Relaxed crystal structures

Ca3CrN3 (P63/m), relaxed in r2SCAN:
{"group": "P6_3/m", "cell": {"a": 7.305, "c": 4.924}, "sites": [["Ca", "6h", 0.3535, 0.2685, 0.25], ["Cr", "2c", "1/3", "2/3", 0.25], ["N", "6h", 0.1109, 0.4205, 0.25]]}

Ca3N4 (C2/m), relaxed in r2SCAN:
{"group": "C2/m", "cell": {"a": 6.462, "b": 10.73, "c": 6.758, "beta": 113.65}, "sites": [["Ca", "4i", 0.2749, 0, 0.7823], ["Ca", "8j", 0.2774, 0.189, 0.2325], ["N", "4g", 0, 0.3284, 0], ["N", "4i", 0.472, 0, 0.5751], ["N", "8j", 0.4428, 0.3532, 0.5552]]}

Ca3N4 (P-1), no spin, relaxed in r2SCAN:
{"group": "P-1", "cell": {"a": 6.422, "b": 6.299, "c": 6.554, "alpha": 103.63, "beta": 99.02, "gamma": 119.13}, "sites": [["Ca", "2i", 0.3007, 0.2955, 0.7566], ["Ca", "2i", 0.0718, 0.4618, 0.2226], ["Ca", "2i", 0.4756, 0.0974, 0.2415], ["N", "2i", 0.6606, 0.3292, 0.0022], ["N", "2i", 0.5867, 0.5087, 0.5646], ["N", "2i", 0.0883, 0.7942, 0.5597], ["N", "2i", 0.8044, 0.0935, 0.5586]]}

Ca3N4 (P-1), relaxed in r2SCAN:
{"group": "P-1", "cell": {"a": 6.482, "b": 6.416, "c": 6.548, "alpha": 103.74, "beta": 98.96, "gamma": 120.03}, "sites": [["Ca", "2i", 0.299, 0.2948, 0.7515], ["Ca", "2i", 0.0728, 0.4654, 0.2236], ["Ca", "2i", 0.478, 0.094, 0.2409], ["N", "2i", 0.6588, 0.3313, 0.0034], ["N", "2i", 0.5896, 0.5138, 0.5657], ["N", "2i", 0.0974, 0.7899, 0.5619], ["N", "2i", 0.7986, 0.0949, 0.5585]]}

CaN2 (I4/mmm), no spin, relaxed in r2SCAN:
{"group": "I4/mmm", "cell": {"a": 3.57, "c": 5.941}, "sites": [["Ca", "2a", 0, 0, 0], ["N", "4e", 0, 0, 0.3951]]}

Ca3N4 (P-1), relaxed in r2SCAN:
{"group": "P-1", "cell": {"a": 6.542, "b": 6.286, "c": 6.704, "alpha": 101.77, "beta": 101.06, "gamma": 121.31}, "sites": [["Ca", "2i", 0.2519, 0.2514, 0.7033], ["Ca", "2i", 0.0281, 0.4217, 0.2675], ["Ca", "2i", 0.435, 0.0581, 0.2901], ["N", "2i", 0.1686, 0.8427, 0.4968], ["N", "2i", 0.6047, 0.5283, 0.5548], ["N", "2i", 0.7134, 0.4091, 0.948], ["N", "2i", 0.5726, 0.2774, 0.0413]]}

Ca2N3 (C2/m), no spin, relaxed in r2SCAN:
{"group": "C2/m", "cell": {"a": 12.807, "b": 7.518, "c": 7.665, "beta": 125.65}, "sites": [["Ca", "8j", -0.0018, 0.2613, 0.2846], ["Ca", "4i", 0.2691, 0, 0.3035], ["Ca", "4i", 0.2224, 0, 0.7578], ["N", "2d", 0, 0.5, 0.5], ["N", "2c", 0, 0, 0.5], ["N", "4i", 0.5553, 0, 0.0339], ["N", "8j", 0.2473, 0.1982, 0.5594], ["N", "8j", 0.2469, 0.2, 0.061]]}

Ca7N10 (C2/m), relaxed in r2SCAN:
{"group": "C2/m", "cell": {"a": 12.392, "b": 3.582, "c": 11.768, "beta": 100.65}, "sites": [["Ca", "4i", 0.0797, 0, 0.7863], ["Ca", "4i", 0.2185, 0, 0.3337], ["Ca", "4i", 0.3218, 0, 0.9325], ["Ca", "2d", 0, 0.5, 0.5], ["N", "4i", 0.2979, 0, 0.134], ["N", "4i", 0.1339, 0, 0.608], ["N", "4i", 0.1593, 0, 0.5096], ["N", "4i", 0.4121, 0, 0.7743], ["N", "4i", 0.4455, 0, 0.68]]}
